Relaxed crystal structures

Ni5HfO4(BO3)2 (Pnma), relaxed in r2SCAN+U:
{"group": "Pnma", "cell": {"a": 9.326, "b": 6.115, "c": 12.332}, "sites": [["Ni", "4a", 0, 0, 0], ["Ni", "4c", 0.0068, 0.25, 0.4977], ["Ni", "4c", 0.2619, 0.25, 0.386], ["Ni", "8d", 0.0009, 0.5056, 0.7169], ["Hf", "4c", 0.2397, 0.25, 0.8833], ["B", "4c", 0.2274, 0.25, 0.1439], ["B", "4c", 0.2772, 0.25, 0.6352], ["O", "4c", 0.1298, 0.25, 0.6401], ["O", "4c", 0.1517, 0.25, 0.2392], ["O", "4c", 0.1533, 0.25, 0.0451], ["O", "4c", 0.3521, 0.25, 0.7335], ["O", "4c", 0.3534, 0.25, 0.5399], ["O", "4c", 0.3752, 0.25, 0.1428], ["O", "8d", 0.1019, 0.4984, 0.8559], ["O", "8d", 0.1116, 0.5054, 0.4239]]}

Li3Ni4SbO8 (C2/m), relaxed in r2SCAN+U:
{"group": "C2/m", "cell": {"a": 10.179, "b": 6.018, "c": 6.016, "beta": 125.59}, "sites": [["Li", "2a", 0, 0, 0], ["Li", "4f", 0.25, 0.25, 0.5], ["Ni", "2b", 0, 0.5, 0], ["Ni", "2c", 0, 0, 0.5], ["Ni", "4e", 0.25, 0.25, 0], ["Sb", "2d", 0, 0.5, 0.5], ["O", "4i", 0.25, 0, 0.7669], ["O", "4i", 0.2611, 0, 0.2563], ["O", "8j", 0.0015, 0.2644, 0.2659]]}

Ni5ZrO4(BO3)2 (Pmc21), relaxed in r2SCAN+U:
{"group": "Pmc2_1", "cell": {"a": 3.116, "b": 9.248, "c": 12.38}, "sites": [["Ni", "2a", 0, 0.2311, 0], ["Ni", "2a", 0, 0.2346, 0.2767], ["Ni", "2a", 0, 0.2376, 0.5681], ["Ni", "2b", 0.5, 0.0112, 0.1665], ["Ni", "2b", 0.5, 0.237, 0.7774], ["Zr", "2b", 0.5, 0.4878, 0.3987], ["B", "2b", 0.5, 0.0288, 0.4217], ["B", "2b", 0.5, 0.4759, 0.1417], ["O", "2a", 0, 0.1382, 0.7072], ["O", "2a", 0, 0.1419, 0.1376], ["O", "2a", 0, 0.3502, 0.4269], ["O", "2a", 0, 0.3677, 0.8585], ["O", "2b", 0.5, 0.1018, 0.5187], ["O", "2b", 0.5, 0.1039, 0.3252], ["O", "2b", 0.5, 0.1221, 0.9218], ["O", "2b", 0.5, 0.3764, 0.6373], ["O", "2b", 0.5, 0.3966, 0.0463], ["O", "2b", 0.5, 0.4014, 0.2387]]}

LiNi3AlO5 (C2/m), relaxed in r2SCAN+U:
{"group": "C2/m", "cell": {"a": 5.025, "b": 14.471, "c": 5.107, "beta": 110.46}, "sites": [["Li", "4g", 0, 0.2001, 0], ["Ni", "2a", 0, 0, 0], ["Ni", "2d", 0, 0.5, 0.5], ["Ni", "4g", 0, 0.3947, 0], ["Ni", "4h", 0, 0.1014, 0.5], ["Al", "4h", 0, 0.2984, 0.5], ["O", "4i", 0.2481, 0, 0.7564], ["O", "8j", 0.235, 0.3946, 0.739], ["O", "8j", 0.2386, 0.2949, 0.2816]]}

Ni5SnO4(BO3)2 (Pnma), relaxed in r2SCAN+U:
{"group": "Pnma", "cell": {"a": 9.314, "b": 6.115, "c": 12.295}, "sites": [["Ni", "4a", 0, 0, 0], ["Ni", "4c", 0.0091, 0.25, 0.499], ["Ni", "4c", 0.2601, 0.25, 0.386], ["Ni", "8d", 0.0024, 0.5046, 0.7176], ["Sn", "4c", 0.2404, 0.25, 0.8837], ["B", "4c", 0.2272, 0.25, 0.1423], ["B", "4c", 0.2773, 0.25, 0.6365], ["O", "4c", 0.13, 0.25, 0.6411], ["O", "4c", 0.1505, 0.25, 0.0439], ["O", "4c", 0.1509, 0.25, 0.2377], ["O", "4c", 0.3531, 0.25, 0.5409], ["O", "4c", 0.3535, 0.25, 0.7347], ["O", "4c", 0.3752, 0.25, 0.1409], ["O", "8d", 0.1045, 0.0006, 0.8568], ["O", "8d", 0.1114, 0.51, 0.4221]]}

Ni6GeO8 (Fm-3m), relaxed in r2SCAN+U:
{"group": "Fm-3m", "cell": {"a": 8.347}, "sites": [["Ge", "4a", 0, 0, 0], ["Ni", "24d", 0, 0.25, 0.25], ["O", "8c", 0.25, 0.25, 0.25], ["O", "24e", 0.2273, 0, 0]]}

Ni13Al4Sb2Si2O28 (C2/m), relaxed in r2SCAN+U:
{"group": "C2/m", "cell": {"a": 5.371, "b": 22.493, "c": 8.696, "beta": 100.6}, "sites": [["Ni", "2a", 0, 0, 0], ["Ni", "4g", 0, 0.2872, 0], ["Ni", "4g", 0, 0.4279, 0], ["Ni", "8j", 0.2168, 0.1439, 0.6405], ["Ni", "8j", 0.222, 0.4305, 0.6454], ["Al", "8j", 0.2229, 0.2852, 0.6728], ["Sb", "4g", 0, 0.1402, 0], ["Si", "4i", 0.2349, 0, 0.6892], ["O", "4i", 0.068, 0, 0.3545], ["O", "4i", 0.3108, 0, 0.8795], ["O", "8j", 0.1066, 0.2773, 0.3652], ["O", "8j", 0.1555, 0.4401, 0.3848], ["O", "8j", 0.1675, 0.1492, 0.3996], ["O", "8j", 0.196, 0.2096, 0.1172], ["O", "8j", 0.1989, 0.0749, 0.1194], ["O", "8j", 0.2204, 0.3565, 0.1223]]}
